Relaxed structures from a DFT study of V on Si's site at the C core of the basal 90° Shockley partial in SiC (P63mc)

They can include metastable forms and reference structures, such as a clean host or a free molecule. Learned potentials proposed many of the starting structures, and made any amorphous part.

The defect in the dipole's cell (C448Si447V, charge -1, net moment 2 μB), relaxed in r2SCAN:
896
Lattice="19.5527 -20.1928 -1.5565 17.7566 20.1928 1.5522 0 0 12.3107" pbc="T T T"
C 8.895 -5.51 -0.066
C 17.579 -17.965 -0.013
Si 19.37 -17.341 -0.008
C 19.454 -15.448 -0.009
Si 15.939 -14.796 -0.01
Si 21.243 -14.822 -0.009
C 15.97 -12.907 -0.011
C 21.283 -12.918 -0.011
Si 14.206 -12.277 -0.012
Si 19.512 -12.287 -0.011
Si 24.852 -12.303 -0.017
C 14.205 -10.406 -0.013
C 19.521 -10.395 -0.011
C 24.864 -10.391 -0.013
Si 12.429 -9.794 -0.015
Si 17.743 -9.766 -0.011
Si 23.083 -9.752 -0.011
Si 28.433 -9.757 -0.014
C 12.414 -7.923 -0.021
C 17.722 -7.874 -0.011
C 23.076 -7.841 -0.009
C 28.443 -7.826 -0.008
Si 8.886 -7.354 -0.036
Si 14.173 -7.288 -0.014
Si 19.49 -7.24 -0.01
Si 24.858 -7.195 -0.008
Si 30.236 -7.204 -0.016
C 14.136 -5.417 -0.012
C 19.438 -5.351 -0.009
C 24.83 -5.283 -0.003
C 30.263 -5.286 -0.02
Si 10.653 -4.892 -0.026
Si 5.417 -4.808 -0.021
Si 15.876 -4.751 -0.009
Si 21.202 -4.705 -0.01
Si 32.084 -4.688 -0.011
Si 26.62 -4.616 0.031
C 10.679 -3.073 -0.025
C 5.501 -2.923 -0.017
C 15.78 -2.862 -0.003
C 21.087 -2.81 -0.012
C 32.166 -2.783 -0.016
Si 13.991 -2.258 0
Si 3.802 -2.233 0.012
Si 19.266 -2.198 -0.007
Si 24.642 -2.114 0.012
Si 30.377 -2.107 -0.028
C 13.786 -0.373 0.018
C 19.056 -0.313 -0.004
C 36.014 -0.303 -0.005
C 26.565 -2.682 0.092
C 4.067 -0.341 0.071
Si 11.954 0.199 0.071
Si 5.959 0.255 0.117
Si 27.169 0.537 0.371
V 9.224 0.223 1.103
C 8.099 -3.017 1.354
Si 25.078 0.535 1.403
C 20.23 -17.978 1.534
Si 22.039 -17.36 1.539
C 22.118 -15.462 1.532
C 16.806 -15.433 1.528
Si 18.584 -14.808 1.528
Si 23.919 -14.845 1.526
C 13.325 -12.885 1.528
C 18.623 -12.912 1.528
C 23.952 -12.932 1.524
Si 16.857 -12.282 1.527
Si 22.178 -12.292 1.527
C 11.549 -10.415 1.526
C 16.861 -10.4 1.526
C 22.19 -10.391 1.528
C 27.539 -10.4 1.525
Si 9.773 -9.81 1.523
Si 15.085 -9.779 1.526
Si 20.408 -9.76 1.528
Si 25.76 -9.749 1.526
C 9.766 -7.948 1.511
C 15.065 -7.899 1.525
C 20.392 -7.861 1.529
C 25.762 -7.826 1.53
Si 11.532 -7.329 1.524
Si 16.824 -7.258 1.528
Si 22.167 -7.223 1.529
Si 27.55 -7.184 1.535
C 6.266 -5.452 1.514
C 11.514 -5.474 1.526
C 16.775 -5.374 1.53
C 22.12 -5.329 1.531
C 27.558 -5.264 1.547
Si 8.043 -4.867 1.453
Si 13.247 -4.795 1.526
Si 18.527 -4.726 1.53
Si 23.892 -4.674 1.533
Si 29.386 -4.654 1.533
C 2.896 -2.867 1.541
C 13.181 -2.917 1.537
C 18.415 -2.834 1.532
C 23.776 -2.78 1.535
C 29.456 -2.757 1.533
Si 6.403 -2.345 1.519
Si 11.406 -2.319 1.517
Si 16.609 -2.218 1.539
Si 21.938 -2.174 1.532
Si 33.121 -2.173 1.527
C 21.692 -0.292 1.529
C 33.362 -0.281 1.501
Si 19.891 0.328 1.538
Si 35.164 0.336 1.525
Si 29.927 0.394 1.524
C 8.885 2.239 1.469
C 14.372 2.172 1.548
C 19.722 2.22 1.54
Si 10.698 2.742 1.529
Si 5.178 2.803 1.549
Si 16.141 2.816 1.544
Si 21.465 2.864 1.539
Si 31.858 2.893 1.544
C 5.245 4.707 1.539
C 10.683 4.669 1.535
C 16.062 4.709 1.542
C 21.393 4.749 1.544
C 31.92 4.778 1.543
Si 7.054 5.322 1.515
Si 12.458 5.313 1.54
Si 17.831 5.352 1.542
Si 28.425 5.456 1.548
C 7.074 7.245 1.53
C 12.442 7.23 1.541
C 17.795 7.249 1.543
C 23.117 7.281 1.547
C 28.425 7.319 1.542
Si 10.653 7.856 1.539
Si 16.009 7.867 1.543
Si 21.34 7.887 1.544
Si 26.65 7.914 1.548
C 10.658 9.778 1.543
C 16.006 9.764 1.544
C 21.329 9.764 1.543
C 26.644 9.773 1.538
Si 14.229 10.402 1.544
Si 19.558 10.396 1.543
Si 24.868 10.383 1.54
C 24.868 12.248 1.534
C 14.253 12.31 1.547
C 19.574 12.287 1.545
Si 16.043 12.93 1.547
Si 21.351 12.901 1.542
C 16.099 14.825 1.549
C 21.394 14.782 1.543
Si 17.897 15.451 1.55
Si 27.662 -2.092 1.608
C 11.172 -0.482 1.57
C 1.35 -0.315 1.551
C 16.392 -0.334 1.555
Si 3.162 0.306 1.567
Si 14.558 0.275 1.576
C 3.349 2.199 1.553
C 30.082 2.287 1.558
C 24.909 2.386 1.551
Si 26.661 2.99 1.602
C 26.663 4.845 1.573
Si 23.144 5.403 1.551
C 18.009 17.347 1.556
Si 16.261 17.995 1.553
C 28.156 -0.239 1.737
C 6.784 -0.505 1.755
C 8.274 -0.57 2.588
Si 8.825 -2.358 2.916
Si 8.885 -7.34 3.044
C 8.882 -5.483 3.02
Si 10.624 -4.836 3.048
Si 24.683 -2.118 3.044
C 24.41 -0.236 3
C 30.821 -0.249 3.015
Si 22.552 0.36 3.048
Si 7.924 2.767 2.988
C 17.574 -17.964 3.067
Si 19.367 -17.341 3.071
C 19.451 -15.447 3.068
Si 15.949 -14.783 3.067
Si 21.241 -14.821 3.068
C 15.977 -12.899 3.067
C 21.281 -12.918 3.066
Si 14.208 -12.279 3.068
Si 19.511 -12.287 3.067
Si 24.852 -12.303 3.062
C 14.207 -10.408 3.066
C 19.52 -10.395 3.067
C 24.865 -10.391 3.066
Si 12.432 -9.798 3.064
Si 17.742 -9.767 3.067
Si 23.084 -9.752 3.067
Si 28.433 -9.755 3.066
C 12.42 -7.933 3.059
C 17.721 -7.876 3.067
C 23.076 -7.841 3.068
C 28.443 -7.826 3.075
Si 14.175 -7.287 3.063
Si 19.489 -7.241 3.068
Si 24.859 -7.196 3.069
Si 30.236 -7.204 3.076
C 14.137 -5.415 3.064
C 19.436 -5.352 3.07
C 24.833 -5.286 3.069
C 30.265 -5.286 3.085
Si 5.421 -4.809 3.062
Si 15.875 -4.748 3.069
Si 21.199 -4.707 3.069
Si 32.091 -4.696 3.075
Si 26.623 -4.618 3.076
C 10.585 -2.955 3.055
C 5.513 -2.928 3.066
C 15.774 -2.857 3.076
C 21.081 -2.815 3.07
C 32.185 -2.801 3.079
C 26.573 -2.686 3.078
Si 13.978 -2.251 3.078
Si 3.8 -2.241 3.078
Si 19.263 -2.199 3.072
Si 30.415 -2.111 3.07
C 13.7 -0.372 3.136
C 3.984 -0.343 3.109
C 19.046 -0.316 3.071
C 36.003 -0.301 3.075
Si 11.786 0.196 3.146
Si 0.508 0.322 3.093
Si 5.785 0.255 3.148
Si 17.242 0.309 3.082
Si 32.565 0.36 3.052
C 6.058 2.149 3.077
C 11.643 2.108 3.083
C 17.066 2.203 3.079
C 22.352 2.247 3.08
C 32.71 2.255 3.077
C 27.526 2.376 3.148
Si 13.433 2.771 3.086
Si 18.818 2.842 3.077
Si 24.068 2.929 3.1
Si 34.485 2.87 3.077
Si 29.276 2.998 3.093
C 7.937 4.683 3.051
C 13.369 4.677 3.08
C 18.737 4.729 3.08
C 24.028 4.8 3.1
C 29.299 4.849 3.083
Si 9.752 5.286 3.067
Si 15.148 5.33 3.082
Si 20.496 5.373 3.082
Si 25.78 5.444 3.107
Si 31.069 5.434 3.082
C 9.756 7.219 3.078
C 15.119 7.237 3.082
C 20.461 7.262 3.082
C 25.768 7.309 3.091
Si 7.976 7.87 3.074
Si 13.33 7.859 3.082
Si 18.68 7.877 3.081
Si 23.992 7.903 3.085
Si 29.31 7.916 3.082
C 13.332 9.769 3.084
C 18.672 9.765 3.082
C 23.983 9.768 3.079
Si 11.553 10.421 3.082
Si 16.898 10.399 3.083
Si 22.212 10.392 3.081
C 11.57 12.347 3.086
C 16.921 12.298 3.085
C 22.22 12.272 3.08
Si 18.703 12.92 3.084
Si 23.996 12.873 3.073
Si 13.368 12.952 3.085
C 18.758 14.809 3.087
C 13.414 14.853 3.086
Si 20.546 15.432 3.084
Si 15.226 15.468 3.088
C 15.331 17.366 3.089
Si 18.919 17.982 3.095
Si 27.876 0.564 3.443
Si 8.338 0.222 4.325
C 8.065 -3.018 4.505
Si 29.97 0.539 4.473
C 8.779 2.096 4.517
C 20.228 -17.977 4.609
Si 22.036 -17.357 4.614
C 22.115 -15.461 4.607
C 16.803 -15.435 4.607
Si 18.583 -14.81 4.608
Si 23.916 -14.844 4.602
C 13.322 -12.892 4.607
C 18.622 -12.913 4.607
C 23.95 -12.931 4.601
Si 16.857 -12.282 4.607
Si 22.177 -12.292 4.604
C 11.55 -10.415 4.603
C 16.86 -10.4 4.606
C 22.19 -10.391 4.605
C 27.539 -10.401 4.603
Si 9.773 -9.81 4.598
Si 15.085 -9.777 4.605
Si 20.409 -9.759 4.606
Si 25.761 -9.749 4.605
C 9.767 -7.949 4.583
C 15.064 -7.896 4.603
C 20.394 -7.859 4.606
C 25.762 -7.825 4.608
Si 11.531 -7.326 4.589
Si 16.824 -7.257 4.605
Si 22.17 -7.221 4.607
Si 27.545 -7.175 4.614
C 6.26 -5.463 4.596
C 11.512 -5.467 4.582
C 16.774 -5.374 4.607
C 22.127 -5.323 4.608
C 27.536 -5.24 4.626
Si 8.027 -4.87 4.559
Si 13.25 -4.801 4.601
Si 18.526 -4.726 4.608
Si 23.904 -4.667 4.606
Si 29.341 -4.603 4.61
C 2.898 -2.862 4.618
C 13.186 -2.923 4.61
C 18.414 -2.834 4.611
C 23.811 -2.764 4.598
C 29.339 -2.629 4.606
Si 11.416 -2.369 4.619
Si 6.39 -2.291 4.61
Si 16.611 -2.218 4.613
Si 21.95 -2.172 4.601
Si 33.131 -2.174 4.609
C 1.362 -0.315 4.64
C 16.407 -0.332 4.621
C 21.694 -0.292 4.578
C 33.363 -0.282 4.607
Si 14.589 0.282 4.631
Si 19.89 0.328 4.599
Si 35.162 0.337 4.617
Si 25.118 0.387 4.599
C 3.362 2.193 4.638
C 14.391 2.177 4.619
C 19.717 2.22 4.615
C 24.956 2.285 4.632
C 30.14 2.389 4.622
Si 10.671 2.679 4.597
Si 5.197 2.791 4.635
Si 16.153 2.821 4.618
Si 21.458 2.865 4.616
Si 31.891 2.935 4.618
C 10.649 4.622 4.612
C 5.25 4.699 4.623
C 16.068 4.712 4.619
C 21.391 4.75 4.62
C 26.661 4.832 4.649
C 31.94 4.807 4.619
Si 7.057 5.316 4.6
Si 12.445 5.292 4.616
Si 17.835 5.355 4.619
Si 23.137 5.416 4.627
Si 28.424 5.446 4.631
C 7.075 7.241 4.613
C 12.433 7.217 4.619
C 17.797 7.251 4.62
C 23.113 7.29 4.624
C 28.425 7.313 4.623
Si 10.65 7.857 4.616
Si 16.011 7.868 4.62
Si 21.338 7.89 4.621
Si 26.65 7.913 4.626
C 10.658 9.778 4.621
C 16.007 9.765 4.621
C 21.327 9.767 4.619
C 26.643 9.771 4.616
Si 14.23 10.405 4.621
Si 19.558 10.398 4.621
Si 24.869 10.385 4.617
C 14.253 12.313 4.623
C 19.574 12.288 4.622
C 24.869 12.253 4.611
Si 16.043 12.931 4.623
Si 21.351 12.902 4.62
C 16.099 14.826 4.625
C 21.396 14.783 4.621
Si 17.897 15.453 4.626
C 18.008 17.351 4.632
Si 16.258 17.995 4.63
Si 27.381 -2.063 4.674
C 6.581 -0.391 4.705
Si 3.184 0.301 4.666
Si 26.667 2.972 4.675
C 11.02 -0.541 4.826
C 26.893 -0.232 4.799
C 9.484 -0.556 5.526
Si 8.977 -2.388 5.976
C 17.578 -17.965 6.142
Si 19.369 -17.342 6.148
C 19.453 -15.448 6.146
Si 15.939 -14.796 6.145
Si 21.242 -14.822 6.146
C 15.97 -12.907 6.144
C 21.282 -12.918 6.144
Si 14.205 -12.277 6.144
Si 19.512 -12.287 6.145
Si 24.852 -12.305 6.139
C 14.205 -10.406 6.142
C 19.521 -10.395 6.144
C 24.865 -10.392 6.143
Si 12.43 -9.793 6.141
Si 17.743 -9.766 6.144
Si 23.084 -9.752 6.144
Si 28.434 -9.756 6.141
C 12.414 -7.922 6.136
C 17.722 -7.874 6.144
C 23.077 -7.841 6.146
C 28.444 -7.826 6.148
Si 8.886 -7.355 6.121
Si 14.172 -7.285 6.142
Si 19.49 -7.24 6.145
Si 24.859 -7.195 6.147
Si 30.237 -7.203 6.139
C 8.893 -5.51 6.095
C 14.133 -5.41 6.144
C 19.439 -5.351 6.146
C 30.263 -5.286 6.135
Si 10.648 -4.89 6.134
Si 5.414 -4.809 6.133
Si 15.875 -4.749 6.146
Si 21.202 -4.705 6.145
Si 32.084 -4.688 6.144
C 10.657 -3.061 6.144
C 5.493 -2.925 6.133
C 21.088 -2.81 6.143
C 32.166 -2.783 6.139
Si 19.267 -2.197 6.147
Si 30.377 -2.107 6.127
C 19.059 -0.313 6.149
C 24.233 -0.26 6.103
C 30.644 -0.216 6.079
Si 22.488 0.351 6.128
Si 32.498 0.371 6.125
C 11.684 2.12 6.14
Si 7.948 2.731 6.101
C 7.951 4.657 6.134
Si 9.756 5.284 6.147
C 24.83 -5.283 6.152
Si 26.62 -4.616 6.187
C 15.777 -2.86 6.153
C 26.565 -2.682 6.247
Si 13.989 -2.256 6.153
Si 3.795 -2.235 6.166
Si 24.642 -2.114 6.167
C 13.786 -0.369 6.177
C 4.045 -0.342 6.229
C 36.013 -0.303 6.15
Si 11.986 0.223 6.212
Si 0.503 0.323 6.168
Si 17.241 0.31 6.161
C 6.09 2.149 6.191
C 17.065 2.203 6.16
C 22.343 2.246 6.151
C 32.698 2.256 6.156
C 27.513 2.353 6.227
Si 13.458 2.79 6.15
Si 18.82 2.84 6.157
Si 24.063 2.934 6.154
Si 29.267 2.946 6.176
Si 34.481 2.867 6.159
C 13.378 4.687 6.156
C 18.738 4.729 6.159
C 24.026 4.802 6.159
C 29.292 4.818 6.169
Si 15.154 5.336 6.156
Si 20.497 5.372 6.16
Si 25.78 5.441 6.181
Si 31.062 5.423 6.16
C 9.756 7.216 6.154
C 15.122 7.24 6.158
C 20.461 7.262 6.16
C 25.768 7.307 6.167
Si 7.976 7.871 6.151
Si 13.331 7.858 6.156
Si 18.681 7.877 6.16
Si 23.992 7.903 6.163
Si 29.31 7.918 6.159
C 13.334 9.766 6.159
C 18.672 9.765 6.16
C 23.983 9.768 6.157
Si 11.556 10.416 6.16
Si 16.898 10.399 6.16
Si 22.211 10.391 6.158
C 11.576 12.335 6.164
C 16.921 12.298 6.162
C 22.219 12.27 6.157
Si 13.371 12.949 6.165
Si 18.703 12.92 6.161
Si 23.994 12.867 6.152
C 13.42 14.849 6.168
C 18.758 14.811 6.163
Si 20.546 15.434 6.162
Si 15.229 15.467 6.166
C 15.338 17.365 6.169
Si 18.92 17.982 6.173
Si 5.919 0.25 6.285
Si 27.169 0.537 6.527
Si 9.411 0.203 7.353
C 8.076 -3.027 7.524
Si 8.035 -4.874 7.614
Si 25.077 0.535 7.559
C 8.966 2.101 7.575
C 20.229 -17.979 7.69
Si 22.038 -17.36 7.694
C 22.116 -15.462 7.686
C 16.805 -15.433 7.683
Si 18.584 -14.808 7.684
Si 23.917 -14.846 7.68
C 13.325 -12.886 7.683
C 18.623 -12.912 7.683
C 23.951 -12.933 7.679
Si 16.856 -12.282 7.682
Si 22.177 -12.292 7.682
C 11.549 -10.416 7.681
C 16.861 -10.4 7.682
C 22.19 -10.391 7.683
C 27.54 -10.401 7.679
Si 9.773 -9.81 7.678
Si 15.085 -9.779 7.681
Si 20.408 -9.76 7.683
Si 25.761 -9.75 7.682
C 9.767 -7.949 7.666
C 15.066 -7.898 7.678
C 20.392 -7.861 7.684
C 25.763 -7.827 7.685
Si 11.532 -7.328 7.68
Si 16.825 -7.258 7.682
Si 22.167 -7.223 7.685
Si 27.55 -7.184 7.691
C 6.26 -5.457 7.67
C 11.512 -5.47 7.682
C 16.776 -5.374 7.684
C 22.12 -5.329 7.686
C 27.558 -5.264 7.702
Si 13.244 -4.79 7.682
Si 18.528 -4.726 7.685
Si 23.893 -4.674 7.689
Si 29.387 -4.654 7.688
C 2.891 -2.869 7.697
C 13.173 -2.901 7.693
C 18.417 -2.834 7.686
C 23.777 -2.78 7.69
C 29.456 -2.757 7.689
Si 6.377 -2.357 7.678
Si 11.398 -2.314 7.678
Si 16.614 -2.218 7.691
Si 21.939 -2.174 7.687
Si 33.121 -2.173 7.683
C 11.162 -0.425 7.738
C 1.344 -0.315 7.709
C 16.399 -0.332 7.706
C 21.693 -0.292 7.684
C 33.362 -0.281 7.656
Si 3.152 0.305 7.727
Si 14.576 0.281 7.729
Si 19.892 0.328 7.693
Si 35.164 0.336 7.68
Si 29.927 0.394 7.68
C 3.349 2.198 7.71
C 14.38 2.176 7.702
C 19.722 2.22 7.696
C 30.082 2.287 7.714
C 24.909 2.386 7.706
Si 5.18 2.801 7.706
Si 10.752 2.754 7.674
Si 16.148 2.819 7.699
Si 21.465 2.865 7.694
Si 31.858 2.893 7.699
C 5.244 4.704 7.696
C 10.685 4.662 7.689
C 16.065 4.712 7.697
C 21.393 4.749 7.7
C 26.663 4.845 7.729
C 31.92 4.778 7.699
Si 7.055 5.314 7.67
Si 12.465 5.314 7.696
Si 17.833 5.354 7.697
Si 23.144 5.403 7.706
Si 28.424 5.456 7.703
C 7.075 7.238 7.686
C 12.442 7.228 7.697
C 17.796 7.25 7.698
C 23.117 7.282 7.702
C 28.425 7.319 7.698
Si 10.652 7.855 7.695
Si 16.01 7.868 7.698
Si 21.34 7.887 7.699
Si 26.65 7.914 7.703
C 10.658 9.776 7.698
C 16.007 9.765 7.699
C 21.329 9.765 7.697
C 26.643 9.773 7.693
Si 14.229 10.402 7.7
Si 19.558 10.396 7.699
Si 24.868 10.383 7.695
C 24.867 12.249 7.69
C 14.253 12.31 7.702
C 19.574 12.287 7.7
Si 16.043 12.93 7.702
Si 21.35 12.9 7.697
C 16.099 14.825 7.704
C 21.392 14.781 7.698
Si 17.897 15.451 7.704
C 18.009 17.347 7.71
Si 16.261 17.995 7.707
Si 27.662 -2.092 7.763
Si 26.661 2.99 7.757
C 6.733 -0.518 7.899
C 28.157 -0.239 7.892
C 8.252 -0.518 8.595
Si 8.81 -2.342 9.074
Si 7.942 2.721 9.139
C 17.574 -17.964 9.222
Si 19.366 -17.34 9.226
C 19.451 -15.447 9.224
Si 15.949 -14.783 9.223
Si 21.24 -14.82 9.223
C 15.977 -12.899 9.223
C 21.281 -12.918 9.221
Si 14.208 -12.279 9.223
Si 19.511 -12.287 9.222
Si 24.853 -12.305 9.214
C 14.208 -10.409 9.221
C 19.52 -10.395 9.222
C 24.865 -10.392 9.22
Si 12.433 -9.798 9.218
Si 17.742 -9.767 9.222
Si 23.084 -9.752 9.222
Si 28.433 -9.756 9.221
C 12.421 -7.933 9.212
C 17.721 -7.876 9.222
C 23.077 -7.841 9.223
C 28.443 -7.826 9.23
Si 8.885 -7.343 9.2
Si 14.176 -7.288 9.215
Si 19.489 -7.241 9.223
Si 24.859 -7.196 9.224
Si 30.236 -7.204 9.232
C 8.881 -5.488 9.174
C 14.14 -5.415 9.214
C 19.437 -5.352 9.224
C 24.833 -5.286 9.225
C 30.265 -5.286 9.24
Si 5.414 -4.817 9.22
Si 10.619 -4.833 9.202
Si 15.877 -4.749 9.222
Si 21.2 -4.707 9.224
Si 32.091 -4.696 9.23
Si 26.623 -4.618 9.231
C 5.499 -2.94 9.227
C 10.577 -2.944 9.205
C 15.781 -2.858 9.227
C 21.082 -2.815 9.225
C 32.185 -2.801 9.234
C 26.573 -2.686 9.234
Si 13.99 -2.252 9.234
Si 3.791 -2.245 9.237
Si 19.264 -2.199 9.227
Si 24.683 -2.118 9.199
Si 30.415 -2.111 9.226
C 19.048 -0.316 9.225
C 36.002 -0.301 9.232
C 24.41 -0.236 9.156
C 30.821 -0.249 9.17
Si 17.245 0.309 9.238
Si 22.552 0.36 9.203
Si 32.565 0.36 9.208
C 6.066 2.134 9.227
C 11.661 2.113 9.242
C 17.066 2.203 9.236
C 22.352 2.247 9.236
C 32.71 2.254 9.232
Si 13.446 2.777 9.245
Si 18.819 2.842 9.233
Si 34.485 2.87 9.233
Si 29.276 2.997 9.248
C 7.95 4.649 9.186
C 13.373 4.68 9.236
C 18.737 4.73 9.236
C 29.299 4.849 9.238
Si 9.756 5.279 9.224
Si 15.151 5.332 9.238
Si 20.496 5.373 9.237
Si 31.069 5.434 9.237
C 9.755 7.213 9.232
C 15.12 7.238 9.237
C 20.461 7.262 9.237
C 25.768 7.309 9.246
Si 7.977 7.87 9.226
Si 13.33 7.859 9.238
Si 18.681 7.877 9.237
Si 23.992 7.903 9.241
Si 29.31 7.916 9.237
C 13.332 9.768 9.239
C 18.672 9.765 9.237
C 23.983 9.768 9.234
Si 11.553 10.421 9.238
Si 16.898 10.398 9.238
Si 22.211 10.391 9.236
C 11.57 12.346 9.241
C 16.92 12.297 9.24
C 22.218 12.27 9.235
Si 18.702 12.919 9.239
Si 23.993 12.87 9.228
Si 13.369 12.952 9.24
C 18.756 14.808 9.242
C 13.415 14.853 9.241
Si 20.544 15.429 9.24
Si 15.226 15.468 9.243
C 15.332 17.366 9.244
C 13.722 -0.37 9.28
C 3.976 -0.347 9.269
Si 5.775 0.239 9.303
Si 11.85 0.202 9.327
Si 0.506 0.322 9.251
C 27.526 2.376 9.304
Si 24.068 2.929 9.256
C 24.028 4.8 9.256
Si 25.78 5.444 9.262
Si 18.916 17.981 9.251
Si 27.876 0.564 9.599
Si 8.365 0.201 10.421
C 8.052 -3.029 10.647
Si 29.97 0.539 10.628
C 9.768 -7.95 10.738
Si 11.531 -7.327 10.742
C 11.515 -5.468 10.731
Si 8.022 -4.875 10.709
C 21.693 -0.292 10.734
C 8.789 2.088 10.674
Si 7.059 5.309 10.744
C 20.229 -17.977 10.764
Si 22.037 -17.357 10.768
C 22.117 -15.46 10.761
C 16.804 -15.435 10.762
Si 18.583 -14.809 10.764
Si 23.919 -14.844 10.755
C 13.322 -12.892 10.762
C 18.623 -12.913 10.762
C 23.952 -12.932 10.754
Si 16.857 -12.282 10.762
Si 22.178 -12.292 10.759
C 11.55 -10.415 10.758
C 16.86 -10.4 10.762
C 22.19 -10.391 10.761
C 27.538 -10.402 10.756
Si 9.774 -9.811 10.753
Si 15.085 -9.777 10.759
Si 20.409 -9.76 10.761
Si 25.76 -9.749 10.759
C 15.065 -7.896 10.757
C 20.394 -7.859 10.762
C 25.761 -7.825 10.764
Si 16.824 -7.257 10.76
Si 22.17 -7.22 10.762
Si 27.545 -7.175 10.769
C 6.257 -5.469 10.752
C 16.775 -5.374 10.762
C 22.127 -5.323 10.763
C 27.536 -5.24 10.781
Si 13.257 -4.807 10.754
Si 18.527 -4.726 10.763
Si 23.904 -4.667 10.762
Si 29.341 -4.603 10.765
C 2.897 -2.864 10.778
C 13.205 -2.936 10.758
C 18.415 -2.835 10.766
C 23.81 -2.764 10.754
C 29.339 -2.629 10.761
Si 11.443 -2.377 10.763
Si 6.387 -2.302 10.764
Si 16.613 -2.219 10.769
Si 21.949 -2.172 10.757
Si 33.131 -2.174 10.765
Si 27.381 -2.063 10.829
C 6.613 -0.408 10.841
C 1.363 -0.315 10.798
C 16.41 -0.333 10.775
C 33.362 -0.282 10.763
Si 3.186 0.301 10.825
Si 14.593 0.28 10.794
Si 19.889 0.327 10.755
Si 35.161 0.337 10.774
Si 25.118 0.387 10.755
C 3.363 2.193 10.791
C 14.388 2.176 10.78
C 19.717 2.22 10.771
C 24.956 2.285 10.787
C 30.14 2.389 10.777
Si 10.675 2.675 10.76
Si 5.199 2.787 10.785
Si 16.15 2.82 10.777
Si 21.458 2.865 10.772
Si 31.891 2.935 10.773
Si 26.667 2.972 10.831
C 10.65 4.62 10.768
C 5.251 4.695 10.772
C 16.067 4.712 10.775
C 21.39 4.75 10.776
C 26.661 4.832 10.804
C 31.94 4.807 10.774
Si 12.445 5.291 10.774
Si 17.834 5.354 10.775
Si 23.137 5.416 10.782
Si 28.424 5.446 10.787
C 7.075 7.237 10.758
C 12.433 7.216 10.774
C 17.797 7.25 10.776
C 23.113 7.289 10.779
C 28.425 7.312 10.778
Si 10.65 7.856 10.772
Si 16.011 7.868 10.776
Si 21.337 7.89 10.777
Si 26.65 7.912 10.781
C 10.658 9.777 10.775
C 16.007 9.765 10.777
C 21.327 9.766 10.775
C 26.643 9.771 10.771
Si 14.229 10.404 10.777
Si 19.557 10.396 10.776
Si 24.869 10.383 10.772
C 14.253 12.313 10.779
C 19.572 12.286 10.777
C 24.868 12.251 10.766
Si 16.043 12.931 10.779
Si 21.349 12.899 10.775
C 16.098 14.826 10.781
C 21.391 14.779 10.776
Si 17.896 15.452 10.782
C 18.007 17.35 10.789
Si 16.257 17.995 10.786
C 11.093 -0.555 10.924
C 26.893 -0.232 10.954
C 9.57 -0.639 11.463
Si 9.012 -2.374 12.086
C 30.643 -0.216 12.235
C 24.233 -0.26 12.259
Si 0.504 0.324 12.324
Si 17.238 0.308 12.319
Si 22.488 0.351 12.284
Si 32.498 0.371 12.28
C 11.656 2.11 12.307
C 6.085 2.151 12.339
C 17.063 2.201 12.317
C 22.343 2.246 12.306
C 32.698 2.256 12.311
Si 7.935 2.749 12.27
Si 13.438 2.78 12.313
Si 18.818 2.839 12.313
Si 24.063 2.933 12.31
Si 29.267 2.946 12.331
Si 34.481 2.867 12.314
C 7.944 4.677 12.275
C 13.373 4.682 12.312
C 18.737 4.728 12.314
C 24.026 4.802 12.314
C 29.292 4.818 12.324
Si 9.754 5.285 12.304
Si 15.15 5.332 12.312
Si 20.496 5.371 12.316
Si 25.78 5.441 12.336
Si 31.063 5.423 12.315
C 9.757 7.218 12.309
C 15.12 7.237 12.313
C 20.461 7.261 12.316
C 25.768 7.307 12.322
Si 7.976 7.869 12.303
Si 13.331 7.858 12.312
Si 18.68 7.877 12.315
Si 23.992 7.902 12.318
Si 29.31 7.917 12.315
C 13.333 9.767 12.314
C 18.672 9.765 12.316
C 23.983 9.768 12.312
Si 11.555 10.416 12.315
Si 16.898 10.398 12.316
Si 22.211 10.389 12.314
C 11.576 12.335 12.319
C 16.92 12.298 12.318
C 22.217 12.267 12.313
Si 13.371 12.949 12.32
Si 18.702 12.919 12.317
Si 23.992 12.863 12.307
C 13.42 14.849 12.323
C 18.757 14.81 12.32
Si 20.545 15.432 12.319
Si 15.229 15.466 12.322
C 15.338 17.365 12.325
Si 18.92 17.982 12.331
C 27.514 2.353 12.382
